Relaxed structures: amorphous Si58Al28Y14 oxynitride with 36% N

A learned potential made each cell by melting and quenching, and set its density. DFT then relaxed only the atoms.

A cell of the glass (Al9N17O30Si18Y4), relaxed in r2SCAN:
78
Lattice="9.8719 0 0 0 9.8719 0 0 0 9.8719" pbc="T T T"
O 8.888 0.098 0.275
O 1.646 2.516 0.395
Si 4.473 7.014 0.374
O 8.526 5.587 0.619
O 7.083 1.934 0.817
Al 0.391 9.294 1.072
Y 5.151 0.546 1.245
O 0.399 7.469 1.248
N 4.135 3.565 1.366
Si 2.443 3.101 1.651
Si 8.999 6.626 1.887
O 4.106 6.89 1.909
O 7.809 7.654 2.058
O 1.429 4.325 2.16
O 3.364 9.387 2.425
Al 7.47 2.237 2.496
N 0.844 0.383 2.622
O 5.755 9.02 2.949
O 8.097 0.578 2.969
N 2.972 2.152 2.981
Si 4.479 3.087 3.028
N 9.12 2.879 3.089
Al 4.325 8.037 3.215
Si 2.417 0.546 3.269
N 5.849 2.156 3.346
N 9.378 5.8 3.336
Al 7.413 8.8 3.255
Si 0.265 4.25 3.449
Si 9.544 1.252 3.46
O 4.432 4.292 4.098
O 8.56 8.457 4.598
O 6.323 6.536 4.795
N 2.486 0.138 4.902
Al 9.547 6.89 4.852
O 0.872 4.042 4.95
Al 5.836 4.828 4.991
N 3.955 7.619 4.987
O 9.547 1.048 5.13
O 1.257 7.5 5.169
Al 5.985 1.833 5.287
Si 2.534 8.385 5.525
O 7.058 0.462 5.579
Si 8.523 9.742 5.667
N 6.782 3.479 5.925
Si 5.216 6.995 5.962
Si 2.923 0.834 6.418
N 4.501 1.511 6.372
O 8.95 6.505 6.457
N 5.009 5.391 6.661
Y 9.356 3.285 6.773
Y 2.792 4.023 6.843
O 5.658 8.084 7.12
O 9.006 9.121 7.075
N 2.672 9.006 7.154
N 1.951 1.944 7.299
Si 6.159 4.246 7.359
Si 9.032 7.582 7.64
O 0.878 4.591 7.797
Al 5.118 1.512 8.126
O 7.495 4.84 8.178
O 8.647 2.137 8.403
O 0.672 7.43 8.38
N 5.364 3.288 8.521
Si 6.36 8.579 8.506
Si 2.064 8.362 8.565
N 6.54 0.381 8.693
N 7.688 7.475 8.743
Al 2.167 1.399 9.037
O 3.168 4.655 9.091
O 3.892 1.064 9.353
Si 7.912 1.159 9.43
Si 7.279 5.916 9.392
O 2.997 7.248 9.399
O 1.618 9.576 9.593
Si 4.626 4.237 9.718
Y 1.225 5.456 9.659
N 5.58 5.734 9.833
O 5.31 8.358 9.821

A cell of the glass (Al9N18O32Si19Y5), relaxed in r2SCAN:
83
Lattice="10.1001 0 0 0 10.1001 0 0 0 10.1001" pbc="T T T"
N 1.881 4.238 0.035
O 2.729 9.901 0.022
Si 2.729 5.797 0.23
Si 0.201 7.346 0.385
O 8.875 3.698 0.466
N 6.966 6.349 0.543
O 7.357 9.004 0.508
O 4.992 1.474 0.677
O 0.027 9.162 0.658
N 0.825 1.726 0.839
Si 1.48 0.099 0.957
Si 8.555 10.013 1.006
Al 8.53 5.334 1.127
Y 5.424 4.753 1.313
Si 1.657 3.154 1.427
Si 6.611 7.78 1.398
O 5.054 8.37 1.452
N 10.07 6.355 1.725
O 3.209 5.779 1.786
Si 4.592 1.805 2.216
O 3.051 2.644 2.162
O 1.906 9.539 2.448
N 8.412 0.238 2.639
O 7.69 4.731 2.552
N 0.65 3.804 2.678
Al 3.771 8.973 2.738
N 5.629 2.981 2.841
O 7.419 7.743 2.896
Si 0.497 5.473 3.131
N 4.478 0.452 3.223
O 5.329 5.825 3.22
Y 8.952 2.508 3.454
Al 3.561 6.131 3.516
Al 7.067 5.866 3.753
Si 8.186 9.076 3.803
O 0.693 1.385 3.998
O 1.909 5.54 4.056
N 3.567 7.81 4.132
Al 1.031 9.778 4.145
O 9.412 5.668 4.244
Si 5.563 3.136 4.512
Y 1.858 3.134 4.627
Al 5.5 0.241 4.683
N 9.61 8.77 4.697
O 6.983 9.353 4.902
O 6.689 4.329 5.088
N 4.03 3.488 5.173
N 6.233 1.78 5.332
O 7.078 6.661 5.374
O 2.136 9.547 5.509
O 9.816 3.216 5.684
Si 3.34 8.463 5.691
O 4.766 9.295 5.996
Y 9.33 6.422 6.225
Si 6.529 5.449 6.341
Al 9.575 9.227 6.543
O 9.638 0.79 6.843
Si 4.179 3.821 6.828
Al 6.456 8.87 6.824
N 4.962 5.371 6.912
Si 6.398 1.858 7.027
Si 9.385 2.363 7.009
N 3.173 7.47 7.202
O 8.156 8.344 7.192
O 0.566 7.987 7.254
O 7.807 2.583 7.4
O 2.656 3.61 7.428
O 5.163 2.765 7.63
O 7.648 5.585 7.55
O 6.289 0.383 7.731
O 1.058 5.532 7.723
Si 4.534 6.637 8.038
Si 1.701 7.11 7.993
N 5.813 7.762 8.216
N 0.163 2.902 8.403
Si 1.443 4.041 8.463
Al 7.445 6.992 8.811
N 4.11 5.784 9.424
O 9.141 7.003 9.426
Y 4.88 9.831 9.589
N 1.721 7.122 9.741
Si 9.61 2.405 9.942
O 8.58 1.117 10.015

A cell of the glass (Al9N17O30Si18Y4), relaxed in r2SCAN:
78
Lattice="9.8719 0 0 0 9.8719 0 0 0 9.8719" pbc="T T T"
O 7.583 0.603 0.17
O 0.534 0.372 0.612
O 9.332 4.033 0.636
O 5.886 3.948 0.71
Al 1.019 8.302 0.707
N 0.048 6.676 0.774
Al 5.25 2.369 1.241
N 6.307 6.691 1.247
Si 3.098 4.284 1.346
Y 3.845 9.212 1.432
Si 0.14 5.2 1.575
Si 7.406 0.476 1.821
O 1.613 4.556 1.833
Si 5.809 5.154 1.841
O 3.602 2.771 1.957
O 6.213 9.205 1.969
N 4.104 5.335 2.204
Si 0.526 0.441 2.301
O 6.561 1.811 2.347
N 1.516 8.872 2.448
N 8.766 0.11 2.655
Si 6.177 7.695 2.663
O 6.68 4.84 3.128
O 9.465 5.264 3.133
N 1.144 1.705 3.319
O 4.079 0.591 3.362
N 4.557 7.698 3.392
Al 2.982 1.889 3.724
Si 3.654 6.199 3.653
O 7.379 7.546 3.675
N 1.925 6.479 4.022
Si 1.404 8.173 4.027
Al 8.292 8.974 4.195
Al 6.894 2.029 4.258
N 8.457 2.956 4.441
Al 7.884 4.71 4.424
Si 0.626 5.407 4.474
Si 0.172 2.468 4.579
Al 4.183 9.157 4.607
O 9.811 8.3 4.656
O 5.463 2.942 4.822
N 7.114 0.346 4.864
O 1.092 3.88 4.866
O 4.192 5.324 4.9
N 2.405 9.048 5.061
O 9.194 5.771 5.464
O 2.927 1.747 5.647
Si 5.21 4.317 5.687
Si 1.889 0.487 5.934
O 0.412 1.291 5.879
N 6.765 5.024 6.015
O 4.965 9.238 6.169
Si 6.555 9.487 6.236
O 7.456 8.143 6.379
Al 7.811 6.468 6.538
N 4.467 4.004 7.236
O 2.018 0.029 7.552
O 6.87 0.541 7.626
O 2.735 6.824 7.573
Y 3.261 2.311 8.071
Al 3.721 5.489 8.197
Si 2.053 8.159 8.232
O 8.484 2.935 8.344
Y 6.631 4.203 8.266
O 0.253 5.192 8.328
Y 9.586 0.738 8.445
N 0.316 8.108 8.436
N 7.806 6.412 8.561
O 1.096 2.611 8.674
O 5.284 6.072 8.744
Si 9.784 3.717 8.943
Si 9.499 6.622 8.98
Si 6.216 0.307 9.106
O 5.934 8.577 9.22
Si 6.399 7.025 9.422
O 3.205 4.324 9.581
N 4.922 1.258 9.666
N 2.678 8.369 9.767

A cell of the glass (Al9N18O32Si19Y5), relaxed in r2SCAN:
83
Lattice="10.1001 0 0 0 10.1001 0 0 0 10.1001" pbc="T T T"
O 1.414 2.73 0.057
Si 4.633 4.451 0.213
Si 1.552 4.342 0.267
N 3.384 7.634 0.369
Y 6.177 0.196 0.563
N 0.669 10.016 0.898
N 3.08 4.805 1.05
O 5.932 4.176 1.233
N 0.234 4.586 1.332
O 8.996 1.849 1.401
Si 7.158 2.986 1.456
Si 3.33 6.502 1.601
Y 2.788 9.393 1.631
O 7.841 9.331 1.68
Al 9.392 0.215 2.142
Si 9.838 3.026 2.143
O 8.06 6.526 2.181
O 6.413 1.777 2.312
Si 9.214 5.337 2.43
N 8.247 3.911 2.509
O 2.093 7.135 2.494
O 4.935 9.492 2.485
O 4.506 6.21 2.678
Si 8.035 8.096 2.728
O 9.631 8.356 3.007
N 1.055 2.56 3.069
Y 2.69 4.364 3.495
O 4.645 3.465 3.595
Y 6.147 5.223 3.728
Al 0.813 7.335 3.686
O 9.071 0.705 3.798
Al 5.755 2.147 3.919
N 0.083 5.651 3.857
N 6.874 8.186 3.979
Si 5.406 9.092 4.003
O 2.517 0.35 4.057
Si 1.565 1.771 4.457
O 5.618 0.522 4.817
O 6.799 3.255 4.815
O 1.534 8.133 5.01
N 4.191 8.332 5.02
O 2.477 2.941 5.184
Si 2.697 9.2 5.193
O 3.241 5.601 5.297
Si 9.179 0.515 5.405
Si 9.622 5.335 5.489
Al 7.817 7.946 5.59
O 9.283 3.734 5.672
N 8.159 6.156 5.666
N 0.637 1.186 5.767
O 9.116 9.05 5.799
Si 4.083 6.827 6.001
Si 7.845 3.033 6.089
O 5.579 6.156 6.06
N 7.942 1.343 6.273
Al 6.342 0.479 6.593
O 0.771 5.652 6.556
O 2.642 9.804 6.693
O 6.718 8.807 6.836
Y 2.669 4.209 6.994
Al 7.025 5.605 7.034
Si 1.551 0.838 7.155
N 7.122 3.838 7.398
O 2.689 2.016 7.636
N 3.362 6.926 7.613
Al 1.382 6.651 7.974
N 5.436 1.129 8.056
O 7.417 6.738 8.297
Si 7.018 8.255 8.39
N 0.664 0.606 8.528
Al 6.236 2.785 8.532
Si 3.94 1.672 8.741
O 0.394 7.769 8.746
O 1.594 5.064 8.905
N 4.457 3.304 9.082
Si 4.271 7.223 9.11
O 5.535 8.377 9.128
O 8.027 9.263 9.166
Al 9.901 9.271 9.296
O 5.037 5.815 9.501
N 3.225 0.765 10.017
Si 1.467 1.091 9.957
O 7.021 2.286 10.054

A cell of the glass (Al9N17O30Si18Y4), relaxed in r2SCAN:
78
Lattice="9.8719 0 0 0 9.8719 0 0 0 9.8719" pbc="T T T"
N 3.809 8.018 0.26
Si 2.295 2.121 0.365
O 8.951 8.731 0.437
O 0.604 1.528 0.512
Si 9.39 2.856 0.454
Al 0.602 9.543 0.469
Y 5.321 1.322 0.631
Si 0.555 5.631 0.921
O 6.598 9.463 1.066
O 7.995 2.608 1.241
O 0.391 4.003 1.176
O 1.991 6.289 1.294
O 5.483 6.371 1.415
Si 2.718 7.736 1.609
O 2.96 2.593 1.779
N 1.652 9.049 1.864
N 5.539 2.817 2.243
O 9.438 6.142 2.168
Y 7.543 7.519 2.275
Si 7.163 3.016 2.647
Si 4.036 3.238 2.837
Si 4.733 6.257 2.923
O 3.99 4.843 3.046
N 3.589 7.503 3.041
O 9.176 8.821 3.119
N 7.635 4.528 3.347
Si 0.902 9.447 3.341
Si 9.159 5.256 3.567
N 0.18 1.087 3.679
N 7.471 1.697 3.721
O 6.903 9.034 3.809
Si 8.442 0.271 3.909
O 0.371 4.206 4.054
N 5.942 6.629 4.09
O 3.504 2.628 4.256
O 8.883 6.52 4.6
Si 3.114 7.968 4.636
Al 0.112 2.587 4.743
N 1.493 8.504 4.681
Si 5.971 8.184 4.879
O 4.445 9.099 4.947
Al 6.815 5.184 4.972
Si 7 2.217 5.254
O 6.116 3.584 5.39
Al 9.669 7.963 5.466
O 8.739 9.607 5.494
O 3.598 6.839 5.635
Si 2.993 2.918 5.753
O 1.378 2.716 5.948
O 8.506 2.701 5.888
N 6.338 1.145 6.343
N 6.525 8.18 6.433
Al 4.682 0.297 6.467
O 3.644 1.725 6.72
N 3.369 4.225 6.739
O 7.265 5.394 6.745
Al 7.512 9.678 6.801
Al 3.532 5.989 7.125
N 9.247 7.673 7.235
O 1.86 6.456 7.539
Al 7.469 6.999 7.479
Y 7.111 3.379 7.702
Y 0.987 4.277 7.709
O 3.95 9.099 7.657
Al 3.793 3.031 8.109
Si 0.613 7.226 8.278
O 7.602 0.218 8.521
O 4.639 6.017 8.517
O 5.374 2.781 8.835
O 9.052 3.174 8.785
O 1.442 8.7 8.929
Si 3.151 9.159 9.032
N 2.289 3.3 9.093
N 6.774 7.453 9.237
N 0.049 6.003 9.277
Si 5.157 6.978 9.711
Si 7.471 8.959 9.659
N 3.194 0.792 9.755

A cell of the glass (Al9N18O32Si19Y5), relaxed in r2SCAN:
83
Lattice="10.1001 0 0 0 10.1001 0 0 0 10.1001" pbc="T T T"
N 3.324 5.4 0.015
N 7.348 8.796 0.051
O 9.987 10.021 0.344
Si 6.104 9.692 0.71
N 1.278 2.07 0.778
N 8.349 4.033 0.775
Si 1.28 0.379 1.048
N 1.069 5.107 1.053
Si 9.447 5.275 1.151
Y 6.948 6.94 1.283
Y 8.526 1.918 1.542
Si 2.607 5.879 1.547
O 5.335 8.521 1.605
N 6.564 0.888 1.711
O 3.841 1.068 1.812
O 2.507 7.428 1.85
Si 5.234 1.453 2.556
Y 2.444 2.716 2.558
N 1.556 0.19 2.707
N 8.798 5.966 2.652
Y 3.499 9.041 2.742
O 4.897 3.048 2.826
N 3.255 5.112 2.959
O 6.109 5.406 3.041
O 9.649 8.538 3.14
O 7.928 3.117 3.506
Si 4.789 4.555 3.45
O 9.335 1.063 3.596
Al 7.676 4.816 3.666
Si 0.245 9.895 3.67
Si 9.481 7.066 3.803
O 5.012 0.658 3.965
O 0.742 6.455 4.353
O 1.675 3.627 4.491
Al 2.094 5.378 4.512
Al 8.465 2.052 4.792
O 8.353 7.386 4.962
O 3.212 8.986 4.99
O 4.788 4.294 5.065
O 0.628 9.754 5.275
Al 4.363 0.254 5.479
O 7.688 5.046 5.497
O 7.306 1.085 5.577
O 2.809 1.072 5.954
O 9.384 2.965 6.036
N 2.928 5.985 6.028
N 5.71 6.692 5.977
Si 2.081 9.665 5.982
Si 4.529 5.456 6.202
Si 7.505 6.667 6.168
Y 1.457 2.81 6.475
N 5.351 9.591 6.778
Al 8.54 4.255 6.881
Si 6.593 0.733 6.958
Si 5.556 7.941 7.158
O 9.041 5.985 7.266
O 5.65 1.934 7.435
Al 2.532 7.115 7.418
N 7.219 7.768 7.527
N 2.144 8.979 7.524
O 4.631 4.877 7.749
O 7.755 0.299 8.031
O 0.882 1.221 8.227
O 7.653 3.885 8.253
N 4.302 7.479 8.373
O 9.537 8.422 8.396
N 1.33 3.779 8.529
N 1.284 6.507 8.617
Si 9.749 6.747 8.561
Si 7.899 8.884 8.602
Al 0.792 9.63 8.815
O 3.254 1.973 8.919
Al 3.622 9.265 8.872
Al 4.973 1.934 9.037
Si 4.672 5.821 9.116
Si 1.685 2.289 9.246
Si 1.728 5.093 9.473
O 5.02 0.116 9.596
Si 7.033 4.141 9.724
N 6.155 5.628 9.863
O 5.991 2.919 10.019
O 9.076 6.418 10.03
O 2.268 9.6 10.06
